Relaxed structures from a DFT study of B on Si's site in SiO2 (P3221)

They can include metastable forms, forms that only their symmetry keeps from distorting, and reference structures, such as a clean host or a free molecule. Many lattices were held, and may come from another functional. Learned potentials proposed many of the starting structures, and made any amorphous part.

A supercell with the defect (1 B, 48 O and 23 Si atoms, charge -1), relaxed in r2SCAN:
72
Lattice="0 -8.5203 -5.416 0 8.5203 -5.416 9.8384 0 -5.416" pbc="T T T"
O 8.177 0.607 -13.758
O 6.282 -1.139 -13.291
O 8.789 3.115 -13.277
Si 9.63 -4.26 -12.636
Si 7.199 0.004 -12.614
Si 9.723 4.261 -12.637
O 8.692 -3.14 -11.953
O 6.265 1.166 -12.021
O 8.787 5.407 -12
O 5.677 3.734 -11.553
O 3.272 -0.633 -11.46
O 8.098 -0.642 -11.432
Si 6.171 2.369 -10.925
Si 3.766 -2.025 -10.806
Si 8.622 -2.025 -10.778
Si 8.682 6.535 -10.849
O 7.648 2.538 -10.251
O 7.689 -6.044 -10.182
O 2.722 2.516 -10.179
O 5.209 -1.826 -10.134
O 2.719 -2.512 -9.678
O 0.295 1.726 -9.665
O 5.21 1.823 -9.722
O 7.686 6.041 -9.678
O 7.647 -2.54 -9.605
Si 3.767 2.025 -9.051
Si 8.624 2.023 -9.077
Si 8.685 -6.536 -9.009
Si 1.281 -2.234 -9.018
Si 6.218 6.261 -9.042
Si 6.17 -2.37 -8.93
O 0.722 -3.596 -8.361
O 3.267 0.632 -8.403
O 8.1 0.64 -8.424
O 5.723 4.877 -8.378
O 5.678 -3.736 -8.301
O 1.359 -1.088 -7.881
O 3.838 3.123 -7.863
O 8.693 3.139 -7.903
O 3.958 -5.321 -7.754
O 6.263 -1.166 -7.837
B 4.82 -4.26 -7.22
Si 2.36 -0.002 -7.222
Si 7.197 -0.004 -7.243
Si 4.784 4.26 -7.22
O 3.958 -3.199 -6.687
O 1.364 -7.431 -6.56
O 6.281 1.14 -6.569
O 3.836 5.392 -6.574
O 1.482 1.152 -6.511
O 0.721 -4.924 -6.078
O 3.295 -0.701 -6.124
O 8.173 -0.607 -6.097
O 0.819 3.646 -6.055
O 5.73 3.646 -6.067
Si 3.819 -2.124 -5.536
Si 1.284 -6.286 -5.423
Si 1.346 2.283 -5.361
Si 6.22 2.26 -5.402
O 0.263 -1.78 -4.757
O 5.212 -1.78 -4.777
O 0.292 6.793 -4.777
O 2.751 2.584 -4.643
O 2.752 -2.58 -4.382
O 0.264 1.778 -4.267
O 5.211 1.784 -4.252
Si 1.347 -2.282 -3.663
Si 3.819 2.127 -3.491
O 0.823 -3.645 -2.967
O 3.297 0.703 -2.905
O 1.482 -1.149 -2.515
Si 2.363 0.003 -1.805

A supercell with the defect (1 B, 48 O and 23 Si atoms, charge -1), relaxed in HSE06:
72
Lattice="0 -8.5203 -5.416 0 8.5203 -5.416 9.8384 0 -5.416" pbc="T T T"
O 8.186 0.62 -13.745
O 6.292 -1.125 -13.303
O 8.801 3.125 -13.288
Si 9.637 -4.261 -12.637
Si 7.208 0.005 -12.614
Si 9.734 4.26 -12.637
O 6.276 1.158 -12.01
O 8.8 5.395 -11.986
O 8.701 -3.154 -11.939
O 5.681 3.722 -11.566
O 3.275 -0.648 -11.468
O 8.102 -0.657 -11.442
Si 6.167 2.364 -10.928
Si 8.68 6.53 -10.851
Si 3.762 -2.033 -10.803
Si 8.618 -2.032 -10.777
O 7.67 -6.045 -10.165
O 2.706 2.513 -10.169
O 7.633 2.543 -10.242
O 5.193 -1.826 -10.118
O 2.704 -2.514 -9.69
O 0.278 1.726 -9.681
O 5.195 1.825 -9.738
O 7.669 6.046 -9.694
O 7.632 -2.542 -9.616
Si 3.763 2.032 -9.054
Si 8.618 2.032 -9.08
Si 8.681 -6.529 -9.008
Si 1.277 -2.226 -9.017
Si 6.213 6.269 -9.041
Si 6.166 -2.365 -8.928
O 3.274 0.647 -8.39
O 8.101 0.656 -8.418
O 5.732 4.892 -8.364
O 5.682 -3.724 -8.29
O 0.724 -3.581 -8.35
O 1.37 -1.076 -7.892
O 3.846 3.138 -7.879
O 8.701 3.152 -7.916
O 3.968 -5.31 -7.765
O 6.275 -1.158 -7.846
B 4.827 -4.261 -7.22
Si 2.37 -0.002 -7.222
Si 7.207 -0.004 -7.245
Si 4.791 4.26 -7.221
O 3.968 -3.211 -6.676
O 1.372 -7.445 -6.55
O 6.292 1.126 -6.555
O 3.847 5.382 -6.562
O 1.495 1.139 -6.496
O 0.728 -4.94 -6.095
O 3.303 -0.715 -6.137
O 8.186 -0.619 -6.114
O 0.83 3.631 -6.068
O 5.732 3.628 -6.078
Si 3.814 -2.132 -5.536
Si 1.28 -6.294 -5.426
Si 1.343 2.276 -5.36
Si 6.214 2.251 -5.4
O 5.191 -1.782 -4.761
O 0.277 6.796 -4.763
O 0.247 -1.778 -4.743
O 2.734 2.581 -4.625
O 2.733 -2.582 -4.4
O 0.248 1.779 -4.281
O 5.193 1.782 -4.264
Si 1.343 -2.276 -3.665
Si 3.815 2.132 -3.489
O 0.829 -3.632 -2.957
O 3.305 0.714 -2.889
O 1.495 -1.14 -2.529
Si 2.371 0.001 -1.804

A supercell with the defect (1 B, 48 O and 23 Si atoms, charge -1), relaxed in PBEsol:
72
Lattice="0 -8.5203 -5.416 0 8.5203 -5.416 9.8384 0 -5.416" pbc="T T T"
O 8.171 0.584 -13.778
O 6.266 -1.157 -13.266
O 8.767 3.1 -13.256
Si 9.621 -4.26 -12.636
Si 7.191 0.003 -12.612
Si 9.712 4.26 -12.637
O 8.675 -3.127 -11.969
O 6.25 1.178 -12.037
O 8.768 5.423 -12.02
O 5.673 3.759 -11.542
O 3.269 -0.608 -11.438
O 8.101 -0.619 -11.414
Si 6.174 2.379 -10.927
Si 8.685 6.544 -10.85
Si 3.771 -2.017 -10.806
Si 8.627 -2.018 -10.777
O 7.667 2.552 -10.269
O 7.707 -6.033 -10.2
O 2.74 2.524 -10.196
O 5.231 -1.818 -10.15
O 2.739 -2.524 -9.663
O 5.232 1.818 -9.706
O 7.707 6.035 -9.66
O 7.666 -2.549 -9.587
O 0.313 1.719 -9.645
Si 3.771 2.017 -9.051
Si 8.626 2.017 -9.079
Si 8.685 -6.542 -9.009
Si 1.285 -2.241 -9.021
Si 6.223 6.254 -9.04
Si 6.173 -2.379 -8.929
O 0.718 -3.617 -8.381
O 3.268 0.61 -8.418
O 8.096 0.62 -8.444
O 5.722 4.853 -8.397
O 5.674 -3.76 -8.315
O 1.341 -1.1 -7.867
O 8.675 3.126 -7.886
O 6.246 -1.178 -7.819
O 3.819 3.111 -7.845
O 3.95 -5.332 -7.73
B 4.816 -4.26 -7.22
Si 2.352 -0.003 -7.222
Si 7.188 -0.002 -7.245
Si 4.774 4.262 -7.222
O 3.953 -3.185 -6.711
O 1.341 -7.421 -6.575
O 6.263 1.157 -6.59
O 3.82 5.412 -6.597
O 1.468 1.168 -6.529
O 0.721 -4.902 -6.062
O 3.288 -0.686 -6.102
O 8.17 -0.582 -6.081
O 0.814 3.669 -6.036
O 5.723 3.67 -6.047
Si 3.826 -2.121 -5.537
Si 1.286 -6.279 -5.422
Si 1.35 2.292 -5.36
Si 6.221 2.269 -5.402
O 0.282 -1.77 -4.773
O 5.231 -1.765 -4.789
O 0.313 6.804 -4.797
O 2.77 2.599 -4.656
O 2.772 -2.598 -4.368
O 0.281 1.767 -4.25
O 5.229 1.772 -4.235
Si 1.353 -2.294 -3.664
Si 3.824 2.123 -3.487
O 0.818 -3.671 -2.987
O 3.289 0.687 -2.922
O 1.47 -1.168 -2.496
Si 2.353 0.003 -1.803

A supercell with the defect (1 B, 48 O and 23 Si atoms, charge -1), relaxed in RPBE:
72
Lattice="0 -8.5203 -5.416 0 8.5203 -5.416 9.8384 0 -5.416" pbc="T T T"
O 8.173 0.566 -13.793
O 6.253 -1.167 -13.252
O 8.749 3.091 -13.243
Si 9.621 -4.259 -12.637
Si 7.187 0.003 -12.613
Si 9.7 4.261 -12.636
O 8.667 -3.113 -11.987
O 6.24 1.186 -12.048
O 8.75 5.433 -12.032
O 5.667 3.77 -11.528
O 3.268 -0.588 -11.431
O 8.104 -0.6 -11.403
Si 6.178 2.383 -10.923
Si 3.776 -2.007 -10.81
Si 8.633 -2.011 -10.779
Si 8.689 6.551 -10.848
O 7.683 2.561 -10.275
O 7.722 -6.027 -10.213
O 5.248 -1.806 -10.167
O 2.76 2.529 -10.206
O 2.758 -2.528 -9.652
O 5.249 1.804 -9.691
O 7.682 -2.56 -9.581
O 0.331 1.717 -9.633
O 7.723 6.026 -9.645
Si 8.633 2.011 -9.077
Si 8.69 -6.548 -9.01
Si 1.292 -2.25 -9.021
Si 3.778 2.006 -9.048
Si 6.226 6.248 -9.039
Si 6.176 -2.384 -8.934
O 8.101 0.602 -8.453
O 0.724 -3.64 -8.398
O 3.267 0.588 -8.427
O 5.719 4.835 -8.411
O 5.665 -3.769 -8.328
O 1.327 -1.116 -7.851
O 8.669 3.113 -7.868
O 6.236 -1.185 -7.81
O 3.807 3.097 -7.83
O 3.926 -5.343 -7.722
B 4.8 -4.259 -7.219
Si 2.341 -0.005 -7.22
Si 7.182 -0.002 -7.244
Si 4.766 4.261 -7.221
O 3.928 -3.175 -6.715
O 1.328 -7.402 -6.591
O 1.443 1.178 -6.55
O 6.248 1.168 -6.605
O 3.806 5.423 -6.612
O 3.279 -0.664 -6.079
O 8.168 -0.565 -6.064
O 0.728 -4.876 -6.046
O 0.807 3.688 -6.023
O 5.721 3.688 -6.032
Si 3.825 -2.111 -5.53
Si 1.294 -6.267 -5.421
Si 1.351 2.297 -5.365
Si 6.225 2.275 -5.403
O 0.299 -1.761 -4.786
O 5.248 -1.755 -4.802
O 0.33 6.808 -4.81
O 2.788 2.604 -4.681
O 2.79 -2.599 -4.341
O 0.299 1.758 -4.237
O 5.246 1.762 -4.222
Si 1.353 -2.297 -3.658
Si 3.824 2.115 -3.492
O 0.812 -3.688 -2.998
O 3.28 0.666 -2.946
O 1.442 -1.175 -2.474
Si 2.342 0.006 -1.806
